Relaxed crystal structures

BaSc2Si3O10 (P21/m), relaxed in r2SCAN:
{"group": "P2_1/m", "cell": {"a": 5.281, "b": 11.948, "c": 6.602, "beta": 107.19}, "sites": [["Ba", "2e", 0.2396, 0.25, 0.4758], ["Sc", "4f", 0.1518, 0.6018, 0.1777], ["Si", "2e", 0.427, 0.25, 0.0121], ["Si", "4f", 0.3028, 0.5537, 0.7104], ["O", "2e", 0.1238, 0.25, 0.8614], ["O", "2e", 0.6539, 0.25, 0.8928], ["O", "4f", 0.102, 0.5424, 0.8577], ["O", "4f", 0.1482, 0.6116, 0.4865], ["O", "4f", 0.4566, 0.0608, 0.6989], ["O", "4f", 0.4587, 0.1424, 0.1686]]}

SrScSi4N7 (P63mc), relaxed in r2SCAN:
{"group": "P6_3mc", "cell": {"a": 5.898, "c": 9.603}, "sites": [["Sr", "2b", "1/3", "2/3", 0], ["Sc", "2b", "1/3", "2/3", 0.3727], ["Si", "2a", 0, 0, 0.4463], ["Si", "6c", 0.1737, 0.8263, 0.6826], ["N", "2a", 0, 0, 0.2546], ["N", "6c", 0.1572, 0.8428, 0.5051], ["N", "6c", 0.4921, 0.5079, 0.7393]]}

YScSi2O7 (P2/c), relaxed in r2SCAN:
{"group": "P2/c", "cell": {"a": 4.705, "b": 8.781, "c": 6.7, "beta": 102.75}, "sites": [["Y", "2e", 0, 0.9396, 0.25], ["Sc", "2e", 0, 0.557, 0.25], ["Si", "4g", 0.4096, 0.7397, 0.9701], ["O", "2f", 0.5, 0.2577, 0.25], ["O", "4g", 0.7172, 0.7357, 0.1379], ["O", "4g", 0.2279, 0.8962, 0.9876], ["O", "4g", 0.2069, 0.5913, 0.9823]]}
